Relaxed structures from a DFT study of interstitial P in GeSi3 (P-4m2)

They can include metastable forms and reference structures, such as a clean host or a free molecule. Learned potentials proposed many of the starting structures, and made any amorphous part.

A periodic cell (Ge12PSi36, charge -3), relaxed in r2SCAN:
49
Lattice="-3.8855 -7.7711 -5.4926 3.8855 -7.7711 5.4926 -7.7711 3.8855 5.4926" pbc="T T T"
P -2.722 -7.769 -3.461
Si -5.813 -5.822 -2.74
Si -1.837 -5.586 -2.582
Si -1.853 -9.982 -2.546
Si -5.805 -7.778 -1.418
Si -1.96 -7.803 -1.39
Si -5.881 -3.889 -1.371
Si -1.912 -3.691 -1.36
Si -1.87 -11.881 -1.343
Ge -7.755 -7.759 -0.009
Ge -3.874 -7.779 0.02
Ge -0.013 -7.771 -0.016
Ge -3.89 -3.851 0.003
Ge 0.008 -3.772 0.025
Ge -7.859 -3.881 0.088
Si -0.049 -9.766 1.346
Si -0.024 -5.761 1.307
Si -3.884 -9.743 1.386
Si -3.872 -5.812 1.395
Si -7.783 -1.871 1.45
Si -3.866 -1.923 1.408
Si 0.078 -13.655 1.487
Si -7.798 -5.875 1.462
Si 0.079 -1.897 1.494
Si -5.828 -9.734 2.733
Si -1.947 -9.745 2.747
Si 1.872 -9.693 2.672
Si -5.811 -5.824 2.736
Si -1.916 -5.824 2.718
Si -1.905 -1.958 2.749
Si -5.816 -1.911 2.753
Si 1.786 -7.755 3.863
Si -5.893 -11.657 4.079
Si -5.828 -7.784 4.061
Si -1.949 -7.773 4.053
Si -5.828 -3.876 4.065
Si -1.897 -3.902 4.07
Si -5.841 0.024 4.093
Ge 3.671 -7.773 5.248
Ge -7.721 -7.864 5.524
Ge -3.882 -7.768 5.472
Ge -0.008 -7.779 5.459
Ge -3.867 -3.896 5.46
Ge 0.045 -3.938 5.499
Si 0.001 -5.863 6.898
Si -3.901 -5.833 6.887
Si -3.886 -1.947 6.863
Si -5.881 -1.958 8.127
Si -1.944 -5.83 8.235

A periodic cell (Ge12PSi36, charge -1), relaxed in r2SCAN:
49
Lattice="-3.8855 -7.7711 -5.4926 3.8855 -7.7711 5.4926 -7.7711 3.8855 5.4926" pbc="T T T"
P -2.465 -8.114 -2.945
Si -5.8 -5.828 -2.764
Si -5.716 -7.816 -1.497
Si -2.014 -3.749 -1.492
Si -5.853 -3.894 -1.398
Si -1.944 -11.696 -1.341
Si -1.975 -7.242 -1.042
Ge 0.005 -11.666 0.018
Ge -3.903 -11.634 0.025
Ge -7.815 -3.913 0.021
Ge -3.898 -3.87 -0.007
Ge -0.018 -0.051 -0.023
Ge -3.955 -7.7 0.148
Ge 0.027 -7.72 0.07
Si -7.718 -5.954 1.282
Si -0.047 -2.109 1.258
Si 0.027 -13.644 1.387
Si -3.893 -9.703 1.438
Si -0.022 -9.707 1.377
Si -0.001 -5.77 1.41
Si -7.788 -1.937 1.395
Si -3.869 -1.936 1.381
Si -3.947 -5.75 1.486
Si -9.707 -6.339 2.41
Si -1.895 -2.001 2.694
Si -5.825 -1.936 2.706
Si -9.715 -1.761 2.735
Si -5.846 -9.714 2.751
Si -1.941 -9.715 2.76
Si -5.89 -5.798 2.783
Si -1.945 -5.806 2.756
Si 1.947 -5.783 2.754
Si 1.939 -7.729 4.033
Si -5.828 -0.013 4.038
Si -5.85 -11.66 4.071
Si -5.843 -7.764 4.081
Si -1.937 -7.759 4.077
Si -5.872 -3.852 4.086
Si -1.951 -3.88 4.094
Ge -7.85 -0.077 5.333
Ge -3.798 -0.078 5.353
Ge -3.887 -7.776 5.479
Ge 0.016 -7.754 5.474
Ge -3.911 -3.889 5.482
Si -3.9 -5.829 6.873
Si 0.006 -5.825 6.893
Si -3.887 -1.939 6.868
Si -1.949 -5.827 8.218
Si -5.851 -5.729 8.201

A periodic cell (Ge12PSi36, charge +1), relaxed in r2SCAN:
49
Lattice="-3.8855 -7.7711 -5.4926 3.8855 -7.7711 5.4926 -7.7711 3.8855 5.4926" pbc="T T T"
P -3.071 -7.852 -4.072
Si -5.919 -5.816 -2.681
Si -1.892 -9.827 -2.624
Si -1.871 -5.693 -2.646
Si -1.948 -7.75 -1.461
Si -1.917 -11.782 -1.362
Si -5.865 -7.77 -1.382
Si -5.878 -3.864 -1.375
Si -1.947 -3.779 -1.336
Ge -3.872 -7.739 -0.062
Ge -0.033 -7.79 -0.03
Ge -7.848 -3.866 0.019
Ge -3.923 -3.875 0.012
Ge 0.004 -3.803 0.006
Si -0.026 -9.781 1.335
Si -3.828 -9.687 1.286
Si -0.042 -5.811 1.337
Si -7.824 -5.838 1.393
Si -3.91 -5.832 1.38
Si -7.806 -1.893 1.38
Si -3.934 -1.944 1.403
Si -0.012 -13.55 1.651
Si -0.061 -2.106 1.7
Si -5.775 -9.626 2.56
Si -1.946 -9.738 2.71
Si -5.864 -5.82 2.719
Si -1.96 -5.826 2.715
Si -5.877 -1.913 2.739
Si -2.067 -1.972 2.839
Si -5.641 -11.599 3.782
Si 1.782 -7.789 3.918
Si -5.818 -7.787 4.022
Si -1.928 -7.781 4.028
Si -5.867 -3.878 4.054
Si -1.989 -3.93 4.106
Si -5.85 0.041 4.065
Ge -3.879 -7.779 5.423
Ge -7.733 -7.909 5.466
Ge -0.016 -7.793 5.481
Ge -3.94 -3.907 5.474
Ge -0.009 -3.904 5.463
Ge -3.928 0.014 5.48
Si -3.91 -5.853 6.831
Si 0.008 -5.844 6.84
Si -3.903 -1.948 6.829
Si -1.944 -5.868 8.126
Si -5.849 -5.88 8.156
Si -5.856 -1.931 8.153
Ge -3.841 -3.769 10.302

A periodic cell (Ge12PSi36, charge -2, atomic moments summing to 0.4 μB), relaxed in r2SCAN:
49
Lattice="-3.8855 -7.7711 -5.4926 3.8855 -7.7711 5.4926 -7.7711 3.8855 5.4926" pbc="T T T"
P -2.717 -7.752 -3.462
Si -5.825 -5.822 -2.723
Si -1.839 -9.949 -2.56
Si -1.896 -11.868 -1.358
Si -5.806 -7.777 -1.406
Si -1.957 -7.785 -1.39
Si -5.881 -3.884 -1.366
Si -1.923 -3.693 -1.345
Ge -7.759 -7.761 -0.01
Ge -3.874 -7.781 0.027
Ge -0.011 -7.778 -0.017
Ge -3.899 -3.856 0.011
Ge -7.859 -3.874 0.084
Si -0.046 -9.785 1.333
Si -0.025 -5.772 1.318
Si -3.88 -9.742 1.389
Si -7.786 -5.869 1.447
Si -3.871 -5.814 1.395
Si -7.767 -1.872 1.443
Si -3.868 -1.928 1.411
Si 0.06 -13.643 1.505
Si 0.064 -1.897 1.499
Si -5.825 -9.728 2.726
Si -1.943 -9.745 2.742
Si 1.878 -9.71 2.658
Si -5.812 -5.823 2.737
Si -1.917 -5.822 2.722
Si -1.916 -1.955 2.758
Si -5.811 -1.913 2.754
Si -9.58 -1.702 2.916
Si 1.781 -7.782 3.867
Si -1.942 -7.775 4.046
Si -5.887 -11.655 4.072
Si -5.82 -7.783 4.058
Si -5.829 -3.877 4.068
Si -1.91 -3.901 4.077
Si -5.834 0.027 4.086
Ge 3.675 -7.773 5.267
Ge -7.728 -7.874 5.495
Ge -3.875 -7.774 5.464
Ge -0.008 -7.781 5.461
Ge -3.873 -3.891 5.468
Ge 0.032 -3.931 5.498
Ge -7.751 0.1 5.51
Si 0.002 -5.858 6.896
Si -3.899 -5.836 6.872
Si -3.888 -1.946 6.87
Si -5.878 -1.97 8.146
Si -1.946 -5.827 8.227

A periodic cell (Ge12PSi36, atomic moments summing to 0.4 μB), relaxed in r2SCAN:
49
Lattice="-3.8855 -7.7711 -5.4926 3.8855 -7.7711 5.4926 -7.7711 3.8855 5.4926" pbc="T T T"
P -2.469 -8.106 -3.038
Si -5.805 -5.824 -2.766
Si -5.754 -7.807 -1.491
Si -5.839 -3.893 -1.405
Si -1.969 -3.771 -1.425
Si -1.954 -11.718 -1.349
Si -2.035 -7.332 -1.052
Ge -3.912 -11.631 0.018
Ge -7.8 -3.908 0.005
Ge -3.897 -3.868 0.002
Ge 0.004 -7.728 0.054
Ge -4.008 -7.701 0.157
Si -7.663 -5.955 1.248
Si -0.041 -1.997 1.316
Si 0.018 -13.597 1.38
Si -3.895 -9.706 1.434
Si -0.027 -9.703 1.387
Si -0.005 -5.781 1.418
Si -7.773 -1.939 1.385
Si -3.877 -1.93 1.384
Si -3.935 -5.75 1.486
Si -9.616 -6.324 2.418
Si -5.847 -9.719 2.749
Si 1.923 -9.657 2.718
Si -1.918 -1.992 2.715
Si -5.828 -1.938 2.715
Si -9.699 -1.78 2.728
Si -1.946 -9.715 2.757
Si -5.873 -5.805 2.783
Si -1.946 -5.813 2.763
Si 1.916 -7.747 4.033
Si -5.821 -0.006 4.039
Si -5.845 -11.665 4.068
Si -5.84 -7.77 4.077
Si -1.944 -7.767 4.08
Si -5.883 -3.857 4.084
Si -1.962 -3.885 4.098
Ge -3.813 -0.091 5.354
Ge -7.784 -0.04 5.411
Ge -7.767 -7.751 5.493
Ge -3.891 -7.776 5.478
Ge 0.004 -7.753 5.478
Ge -3.925 -3.896 5.483
Si -3.901 -5.836 6.875
Si 0.007 -5.822 6.887
Si -3.886 -1.95 6.867
Si -1.948 -5.829 8.213
Si -5.823 -1.923 8.236
Ge -3.92 -3.883 10.926

A periodic cell (Ge12PSi36, charge +1), relaxed in r2SCAN:
49
Lattice="-3.8855 -7.7711 -5.4926 3.8855 -7.7711 5.4926 -7.7711 3.8855 5.4926" pbc="T T T"
Si -2.064 -9.83 -2.773
Si -5.841 -5.839 -2.758
Si -1.98 -5.797 -2.788
Si -1.997 -11.705 -1.387
Si -5.827 -7.787 -1.432
Si -2.005 -7.717 -1.444
Si -5.841 -3.905 -1.421
Si -1.966 -3.889 -1.425
Ge -0.027 -11.625 -0.029
Ge -3.921 -7.823 0.024
Ge -7.785 -3.88 -0.045
Ge -3.9 -3.885 -0.02
Ge -0.021 -3.884 -0.029
Ge -0.03 -7.724 0.192
Si -7.776 -5.837 1.297
Si -3.829 -5.837 1.34
Si -0.079 -1.937 1.34
Si -0.034 -13.579 1.367
Si -3.903 -9.755 1.417
Si -0.026 -9.743 1.449
Si -7.785 -1.978 1.402
Si -3.898 -1.95 1.38
Si -0.02 -5.727 1.473
Si -5.736 -5.928 2.716
Si -1.976 -1.961 2.743
Si -5.836 -1.923 2.727
Si -5.847 -9.748 2.75
Si -1.969 -9.73 2.765
Si 1.936 -9.721 2.756
Si -1.972 -5.831 2.782
Si 1.937 -5.84 2.766
P -7.806 -4.927 3.463
Si -5.861 -11.679 4.077
Si -5.826 -7.826 4.096
Si -1.965 -7.789 4.094
Si 1.917 -7.781 4.078
Si -1.985 -3.89 4.103
Si -5.81 -3.839 4.061
Si -5.847 -0.012 4.078
Ge -3.896 -7.802 5.509
Ge -0.017 -7.781 5.485
Ge 3.856 -7.749 5.478
Ge -3.903 -3.914 5.539
Ge -0.05 -3.92 5.517
Ge -3.892 -0.07 5.463
Si -3.903 -5.867 6.901
Si -0.025 -5.86 6.903
Si -3.908 -1.962 6.91
Si -1.961 -5.849 8.245

A periodic cell (Ge12PSi36, charge +1), relaxed in r2SCAN:
49
Lattice="-3.8855 -7.7711 -5.4926 3.8855 -7.7711 5.4926 -7.7711 3.8855 5.4926" pbc="T T T"
P -3.04 -7.91 -3.79
Si -5.895 -5.821 -2.678
Si -1.862 -9.826 -2.625
Si -5.844 -7.778 -1.374
Si -1.955 -7.748 -1.43
Si -5.858 -3.875 -1.356
Si -1.936 -11.769 -1.331
Si -1.941 -3.793 -1.323
Ge -3.875 -7.757 -0.021
Ge -0.029 -7.785 0.001
Ge -3.907 -3.883 0.038
Ge -7.813 -3.868 0.052
Si -3.835 -9.694 1.347
Si -0.015 -9.75 1.393
Si -7.779 -5.844 1.415
Si -3.888 -5.837 1.406
Si -0.023 -5.824 1.382
Si -3.927 -1.953 1.428
Si -7.783 -1.896 1.412
Si -0.017 -13.56 1.585
Si -0.087 -2.145 1.681
Si -5.778 -9.64 2.638
Si 1.935 -9.737 2.736
Si -1.947 -5.833 2.75
Si -1.942 -9.733 2.754
Si -5.832 -5.81 2.751
Si -5.857 -1.916 2.774
Si -9.646 -1.813 2.836
Si -2.063 -1.996 2.869
Si -5.688 -11.589 3.91
Si 1.83 -7.777 4.018
Si -5.804 -7.768 4.059
Si -1.931 -7.778 4.074
Si -5.854 -3.877 4.097
Si -1.989 -3.942 4.146
Si -5.823 0.037 4.095
Ge -7.732 -7.829 5.479
Ge -3.875 -7.767 5.476
Ge -0.021 -7.787 5.525
Ge -3.931 -3.909 5.523
Ge -0.017 -3.901 5.512
Ge -7.747 0.032 5.507
Ge -3.899 0.003 5.508
Si -3.906 -5.845 6.893
Si -0.006 -5.838 6.893
Si -3.889 -1.949 6.88
Si -1.95 -5.837 8.203
Si -5.838 -1.942 8.212
Ge -3.84 -3.678 10.556

A periodic cell (Ge12PSi36, atomic moments summing to 0.4 μB), relaxed in r2SCAN:
49
Lattice="-3.8855 -7.7711 -5.4926 3.8855 -7.7711 5.4926 -7.7711 3.8855 5.4926" pbc="T T T"
Si -5.812 -5.809 -2.783
Si -5.761 -7.788 -1.508
Si -5.807 -3.874 -1.445
Si -1.953 -3.862 -1.431
Si -1.908 -11.627 -1.339
Si -1.877 -7.255 -0.868
Ge -3.89 -11.627 0.012
Ge -7.751 -3.888 -0.05
Ge -3.884 -3.878 -0.012
Ge -3.964 -7.74 0.083
Ge 0.157 -7.639 0.244
Si -0.074 -2.019 1.24
Si -7.708 -5.916 1.268
Si -7.766 -1.924 1.344
Si -0.006 -13.57 1.359
Si -3.876 -9.707 1.427
Si -3.917 -5.775 1.448
Si -3.888 -1.933 1.373
Si 0.04 -9.676 1.454
Si 0.087 -5.696 1.538
Si -9.777 -6.193 2.427
Si -1.922 -9.686 2.746
P -9.015 -4.165 2.718
Si -1.921 -1.967 2.693
Si -9.73 -1.868 2.68
Si -5.841 -1.934 2.704
Si -5.828 -9.702 2.751
Si -5.87 -5.801 2.762
Si -1.93 -5.787 2.759
Si -5.816 -0.008 4.026
Si -5.821 -11.652 4.063
Si -5.812 -7.749 4.075
Si -1.917 -7.741 4.068
Si 1.972 -7.738 4.083
Si -1.949 -3.857 4.097
Si -5.88 -3.849 4.085
Ge -7.773 -0.062 5.403
Ge -3.817 -0.063 5.366
Ge -7.748 -11.644 5.481
Ge -7.723 -7.693 5.51
Ge -3.858 -7.737 5.466
Ge 0.021 -7.75 5.478
Ge -3.911 -3.865 5.481
Si -3.881 -5.808 6.868
Si 0.006 -5.816 6.879
Si -3.866 -1.925 6.87
Si -1.94 -5.819 8.213
Si -5.789 -5.785 8.265
Si -5.743 -1.872 8.316

A periodic cell (Ge12PSi36, charge -1), relaxed in r2SCAN:
49
Lattice="-3.8855 -7.7711 -5.4926 3.8855 -7.7711 5.4926 -7.7711 3.8855 5.4926" pbc="T T T"
P -3.141 -7.659 -4.232
Si -5.916 -5.776 -2.675
Si -1.923 -9.764 -2.65
Si -1.896 -5.659 -2.62
Si -1.952 -7.72 -1.467
Si -1.928 -11.731 -1.399
Si -5.864 -7.747 -1.39
Si -5.898 -3.834 -1.357
Si -1.919 -3.767 -1.323
Ge -0.042 -7.798 -0.009
Ge -3.874 -7.748 -0.049
Ge -3.917 -3.871 0.012
Ge -7.876 -3.837 0.021
Ge -0.002 -3.823 0.068
Si -0.039 -9.793 1.313
Si -3.867 -9.692 1.326
Si -0.035 -5.851 1.356
Si -7.832 -5.813 1.397
Si -3.91 -5.828 1.391
Si -7.83 -1.878 1.406
Si -3.923 -1.935 1.407
Si -0.02 -1.974 1.616
Si -0.021 -13.421 1.665
Si -5.812 -9.641 2.635
Si -1.951 -9.719 2.712
Si -5.868 -5.808 2.73
Si -1.953 -5.828 2.728
Si -5.877 -1.9 2.747
Si -2.017 -1.94 2.807
Si -5.697 -11.633 3.81
Si 1.896 -7.791 3.924
Si -5.83 -7.77 4.048
Si -1.918 -7.775 4.05
Si -5.867 -3.865 4.067
Si -1.968 -3.902 4.088
Si -5.871 0.058 4.074
Ge -3.873 -7.764 5.444
Ge 0.058 -7.81 5.435
Ge -7.767 -7.876 5.465
Ge -3.92 -3.889 5.477
Ge 0 -3.901 5.47
Ge -3.93 0.029 5.484
Si 0.035 -5.88 6.807
Si -3.902 -5.838 6.853
Si -3.913 -1.926 6.85
Si -5.88 -5.861 8.15
Si -1.89 -5.859 8.112
Si -5.864 -1.935 8.184
Ge -3.818 -4.694 10.195

A periodic cell (Ge24PSi72, charge -1), relaxed in r2SCAN:
97
Lattice="7.7711 0 -10.9852 3.8855 11.6566 -5.4926 7.7711 3.8855 10.9852" pbc="T T T"
Si 9.758 9.688 -13.751
Si 9.707 7.759 -12.407
Si 9.778 11.643 -12.402
Si 13.575 12.164 -12.004
Ge 7.772 3.857 -10.987
Ge 11.636 7.786 -10.985
Ge 7.801 11.642 -11.018
Ge 11.591 11.732 -10.828
Si 7.813 1.915 -9.553
Si 7.769 5.821 -9.614
Si 11.656 5.837 -9.595
Si 7.77 9.71 -9.602
Si 11.651 9.718 -9.557
Si 15.555 13.629 -9.558
Si 9.72 5.925 -8.285
Si 5.857 1.934 -8.244
Si 9.733 2.16 -8.169
Si 13.598 9.709 -8.233
Si 9.699 9.76 -8.241
Si 9.74 7.813 -6.96
Si 5.836 3.877 -6.907
Si 9.711 4.076 -6.887
Si 5.822 7.743 -6.934
Si 13.603 7.766 -6.896
Si 5.814 11.639 -6.908
Si 9.669 11.676 -6.873
Si 13.589 11.659 -6.898
Ge 7.816 7.697 -5.593
Ge 7.768 3.899 -5.487
Ge 11.652 3.908 -5.495
Ge 11.648 7.781 -5.511
Ge 15.541 11.648 -5.509
Ge 11.637 11.661 -5.507
Ge 7.721 11.637 -5.446
Si 3.85 9.584 -4.212
Si 7.841 9.588 -4.19
Si 3.883 1.925 -4.107
Si 3.874 5.81 -4.13
Si 7.758 5.827 -4.093
Si 11.657 5.844 -4.099
Si 11.659 9.72 -4.103
Si 15.549 9.707 -4.101
Si 11.656 13.596 -4.098
Si 15.568 13.588 -4.093
Si 7.712 2.014 -3.996
Si 5.86 9.197 -3.07
P 5.347 11.291 -2.921
Si 1.948 1.926 -2.754
Si 1.951 5.812 -2.76
Si 5.805 5.771 -2.761
Si 9.71 5.82 -2.758
Si 13.593 5.843 -2.759
Si 9.715 9.688 -2.762
Si 13.602 9.713 -2.763
Si 13.608 13.595 -2.767
Si 5.776 1.963 -2.698
Si 9.708 1.956 -2.735
Si 1.942 3.873 -1.411
Si 5.794 3.875 -1.385
Si 9.72 3.89 -1.392
Si 13.605 3.9 -1.426
Si 5.807 7.651 -1.378
Si 9.71 7.754 -1.412
Si 13.609 7.777 -1.414
Si 9.704 11.647 -1.433
Si 13.596 11.656 -1.42
Ge 3.871 3.884 0.015
Ge 7.76 3.881 -0.009
Ge 11.674 3.881 -0.004
Ge 7.761 7.743 -0.021
Ge 11.659 7.748 -0.018
Ge 11.646 11.645 -0.021
Ge 15.537 11.652 -0.018
Ge 7.831 11.675 0.058
Si 3.868 1.951 1.442
Si 7.778 5.815 1.402
Si 11.678 5.816 1.406
Si 7.741 9.681 1.371
Si 11.651 9.692 1.375
Si 11.652 13.59 1.39
Si 5.83 1.95 2.741
Si 5.828 5.828 2.738
Si 9.724 5.811 2.737
Si 9.682 9.668 2.685
Si 13.6 9.695 2.716
Si 9.716 13.615 2.745
Si 13.6 13.586 2.728
Si 9.651 11.608 3.99
Si 5.828 3.89 4.088
Si 9.725 3.873 4.081
Si 9.714 7.756 4.071
Ge 11.579 11.576 5.359
Ge 7.778 3.882 5.485
Ge 11.658 7.748 5.472
Ge 7.778 7.76 5.486
Ge 11.648 15.524 5.479
Si 7.772 5.821 6.895

A periodic cell (Ge24PSi72, charge +1), relaxed in r2SCAN:
97
Lattice="7.7711 0 -10.9852 3.8855 11.6566 -5.4926 7.7711 3.8855 10.9852" pbc="T T T"
Si 9.711 5.831 -13.727
Si 9.712 11.661 -12.352
Si 13.607 11.661 -12.358
Si 9.703 7.729 -12.342
Ge 11.66 7.765 -10.956
Ge 7.775 11.659 -10.967
Ge 11.665 11.663 -10.964
Si 7.775 5.784 -9.561
Si 11.65 5.826 -9.563
Si 7.817 9.675 -9.621
Si 11.655 9.717 -9.572
Si 15.522 13.595 -9.588
Si 7.737 2.034 -9.366
Si 5.828 5.844 -8.237
Si 9.716 5.84 -8.217
Si 9.717 9.728 -8.229
Si 13.597 9.722 -8.234
Si 9.764 2.03 -8.128
Si 6.038 11.69 -7.189
Si 5.832 3.934 -6.873
Si 5.85 7.796 -6.892
Si 9.706 7.791 -6.899
Si 13.59 7.781 -6.9
Si 9.707 11.664 -6.879
Si 13.592 11.659 -6.889
Si 9.749 3.956 -6.814
Ge 3.902 3.947 -5.5
Ge 7.774 3.902 -5.467
Ge 3.891 7.82 -5.5
Ge 7.779 7.771 -5.48
Ge 11.646 7.796 -5.506
Ge 7.741 11.663 -5.482
Ge 11.655 11.665 -5.482
Ge 15.532 11.655 -5.487
Ge 11.689 3.912 -5.446
Si 3.951 1.995 -4.139
Si 7.776 1.952 -4.076
Si 7.768 5.837 -4.066
Si 3.891 5.868 -4.069
Si 11.638 5.871 -4.096
Si 7.748 9.705 -4.08
Si 11.648 9.72 -4.086
Si 15.541 9.713 -4.086
P 4.698 11.604 -4.1
Si 11.643 13.602 -4.079
Si 15.518 13.583 -4.077
Si 3.826 9.567 -3.832
Si 13.586 5.89 -2.798
Si 5.841 1.949 -2.729
Si 9.713 1.948 -2.729
Si 5.833 5.83 -2.72
Si 9.714 5.841 -2.728
Si 9.701 9.719 -2.747
Si 13.597 9.716 -2.747
Si 13.583 13.598 -2.736
Si 5.882 9.632 -2.628
Si 17.383 13.568 -2.646
Si 13.43 3.903 -1.536
Si 1.968 3.879 -1.411
Si 5.832 3.886 -1.391
Si 9.709 3.893 -1.39
Si 9.707 7.783 -1.391
Si 13.593 7.777 -1.397
Si 13.596 11.649 -1.4
Si 9.702 11.659 -1.406
Si 5.871 7.707 -1.307
Ge 3.893 3.893 0.011
Ge 7.77 3.891 0.019
Ge 11.635 3.891 0.047
Ge 15.551 7.72 -0.022
Ge 11.652 7.783 0.003
Ge 7.778 11.646 0.02
Ge 11.646 11.648 -0.012
Ge 15.536 11.596 0.004
Ge 7.81 7.752 0.066
Si 3.863 1.958 1.414
Si 7.783 5.812 1.446
Si 11.636 5.852 1.415
Si 7.778 9.716 1.43
Si 11.658 9.721 1.408
Si 11.655 13.6 1.368
Si 13.634 13.545 2.646
Si 5.812 1.947 2.749
Si 9.704 13.567 2.7
Si 5.824 5.832 2.757
Si 9.717 5.828 2.78
Si 13.517 5.856 2.822
Si 9.724 9.729 2.759
Si 5.822 3.89 4.093
Si 9.729 3.88 4.102
Si 9.723 7.789 4.097
Si 9.705 11.673 4.103
Ge 7.773 3.892 5.477
Ge 7.764 7.791 5.475
Si 7.773 5.844 6.86
Si 9.771 5.918 8.111
Ge 7.827 3.974 10.292

A periodic cell (Ge24PSi72, atomic moments summing to 0.4 μB), relaxed in r2SCAN:
97
Lattice="7.7711 0 -10.9852 3.8855 11.6566 -5.4926 7.7711 3.8855 10.9852" pbc="T T T"
Si 9.725 9.706 -13.719
Si 9.708 7.767 -12.39
Si 9.739 11.668 -12.388
Si 13.52 12.072 -12.008
Ge 11.645 7.792 -10.982
Ge 11.541 11.737 -10.808
Si 7.79 1.948 -9.587
Si 7.774 5.837 -9.595
Si 11.673 5.835 -9.593
Si 7.777 9.722 -9.592
Si 11.654 9.718 -9.551
Si 15.546 13.621 -9.562
Si 9.735 5.88 -8.28
Si 5.853 1.95 -8.242
Si 9.73 2.112 -8.208
Si 9.705 9.747 -8.231
Si 13.601 9.719 -8.223
Si 9.76 7.784 -6.96
Si 5.838 3.888 -6.897
Si 9.727 4.018 -6.866
Si 5.84 7.763 -6.922
Si 13.615 7.776 -6.886
Si 5.822 11.651 -6.903
Si 9.687 11.675 -6.873
Si 13.599 11.663 -6.883
Ge 7.837 7.684 -5.598
Ge 3.896 0.002 -5.506
Ge 3.894 3.883 -5.496
Ge 7.771 3.897 -5.481
Ge 11.672 3.906 -5.482
Ge 11.661 7.784 -5.507
Ge 7.741 11.647 -5.458
Ge 11.647 11.668 -5.493
Ge 15.551 11.66 -5.493
Si 7.908 9.591 -4.222
Si 3.886 1.942 -4.094
Si 3.886 5.823 -4.095
Si 7.774 5.827 -4.086
Si 11.654 5.851 -4.096
Si 3.838 9.684 -4.149
Si 11.682 9.722 -4.1
Si 15.557 9.717 -4.091
Si 11.664 13.604 -4.085
Si 15.558 13.601 -4.087
Si 7.719 2.022 -3.984
Si 5.961 9.229 -3.054
P 5.288 11.303 -2.993
Si 13.592 5.856 -2.766
Si 9.746 9.692 -2.756
Si 13.615 9.722 -2.752
Si 1.948 1.938 -2.748
Si 5.781 1.972 -2.688
Si 9.713 1.956 -2.721
Si 1.952 5.822 -2.742
Si 5.825 5.788 -2.747
Si 9.717 5.827 -2.744
Si 13.61 13.607 -2.75
Si 1.939 3.879 -1.402
Si 5.808 3.888 -1.371
Si 9.72 3.895 -1.385
Si 13.574 3.91 -1.448
Si 5.836 7.676 -1.355
Si 9.723 7.763 -1.402
Si 13.6 7.783 -1.413
Si 9.704 11.652 -1.431
Si 13.594 11.664 -1.411
Ge 15.505 3.9 -0.057
Ge 3.874 3.89 0.011
Ge 7.769 3.888 0.005
Ge 11.669 3.89 0.004
Ge 7.791 7.759 0.012
Ge 11.665 7.767 -0.001
Ge 15.534 7.781 -0.007
Ge 7.815 11.665 0.044
Ge 11.644 11.652 -0.012
Ge 15.535 11.664 -0.006
Si 3.887 1.955 1.431
Si 7.783 5.82 1.417
Si 11.677 5.828 1.408
Si 7.757 9.7 1.404
Si 11.656 9.709 1.393
Si 11.655 13.596 1.395
Si 5.836 1.956 2.75
Si 5.835 5.84 2.75
Si 9.73 5.831 2.748
Si 9.706 9.702 2.726
Si 13.603 9.709 2.732
Si 9.715 13.613 2.741
Si 13.604 13.6 2.733
Si 9.692 11.648 4.05
Si 5.838 3.897 4.093
Si 9.718 3.89 4.087
Si 9.724 7.773 4.087
Ge 11.641 11.613 5.434
Ge 7.779 3.888 5.495
Ge 7.788 7.772 5.497
Si 7.775 5.83 6.897

A periodic cell (Ge24PSi72, charge -1), relaxed in r2SCAN:
97
Lattice="7.7711 0 -10.9852 3.8855 11.6566 -5.4926 7.7711 3.8855 10.9852" pbc="T T T"
Si 9.736 7.738 -12.39
Si 9.708 11.673 -12.361
Si 13.592 11.659 -12.392
Ge 7.776 3.836 -10.975
Ge 7.807 7.701 -11.016
Ge 11.669 7.768 -10.969
Ge 7.78 11.65 -10.968
Ge 11.664 11.661 -10.976
Si 7.844 9.648 -9.656
Si 7.777 5.801 -9.565
Si 11.657 5.837 -9.561
Si 11.668 9.722 -9.571
Si 15.522 13.584 -9.615
Si 7.735 2.091 -9.333
Si 5.923 9.649 -8.363
Si 5.838 5.849 -8.227
Si 9.717 5.843 -8.221
Si 9.724 9.722 -8.242
Si 13.611 9.724 -8.233
Si 9.75 2.041 -8.116
Si 5.98 11.635 -7.161
Si 5.819 3.939 -6.855
Si 5.833 7.805 -6.894
Si 9.702 7.798 -6.902
Si 13.599 7.784 -6.896
Si 9.69 11.661 -6.878
Si 13.597 11.668 -6.884
Si 9.759 3.966 -6.805
Ge 3.894 3.912 -5.476
Ge 7.777 3.906 -5.463
Ge 3.894 7.827 -5.46
Ge 7.769 7.774 -5.485
Ge 11.644 7.79 -5.515
Ge 7.712 11.664 -5.493
Ge 11.648 11.657 -5.488
Ge 15.549 11.66 -5.491
Ge 11.692 3.922 -5.439
P 4.647 11.759 -4.289
Si 3.916 1.972 -4.11
Si 7.772 1.953 -4.074
Si 7.766 5.847 -4.059
Si 11.66 5.885 -4.079
Si 7.744 9.716 -4.076
Si 11.654 9.718 -4.084
Si 15.549 9.722 -4.082
Si 11.65 13.602 -4.075
Si 15.537 13.604 -4.081
Si 3.889 5.832 -4.049
Si 3.88 9.675 -3.892
Si 13.59 5.892 -2.768
Si 9.701 9.717 -2.752
Si 5.832 1.939 -2.735
Si 9.721 1.948 -2.742
Si 1.949 5.805 -2.74
Si 5.831 5.811 -2.714
Si 9.721 5.838 -2.732
Si 13.605 9.717 -2.743
Si 13.596 13.604 -2.738
Si 17.434 13.586 -2.683
Si 5.868 9.64 -2.643
Si 13.492 3.925 -1.531
Si 1.949 3.88 -1.386
Si 5.838 3.877 -1.386
Si 9.728 3.894 -1.388
Si 9.72 7.783 -1.39
Si 13.606 7.788 -1.384
Si 9.703 11.66 -1.405
Si 13.61 11.658 -1.4
Si 5.879 7.716 -1.325
Ge 3.893 3.894 0.011
Ge 7.782 3.882 0.014
Ge 11.673 3.895 0.014
Ge 11.661 7.791 0.011
Ge 7.753 11.642 -0.012
Ge 11.653 11.663 -0.01
Ge 7.812 7.757 0.057
Si 3.848 1.964 1.418
Si 7.787 5.818 1.44
Si 11.65 5.849 1.413
Si 7.79 9.729 1.427
Si 11.663 9.737 1.419
Si 11.664 13.604 1.4
Si 5.808 1.945 2.745
Si 9.672 13.597 2.693
Si 5.831 5.828 2.76
Si 9.724 5.83 2.771
Si 13.521 5.876 2.834
Si 9.728 9.744 2.773
Si 5.83 3.89 4.101
Si 9.73 3.892 4.105
Si 9.73 7.792 4.1
Si 9.726 11.704 4.103
Ge 11.679 14.778 4.675
Ge 7.777 3.886 5.491
Ge 7.773 7.784 5.484
Si 7.774 5.847 6.886
Si 9.747 5.882 8.181
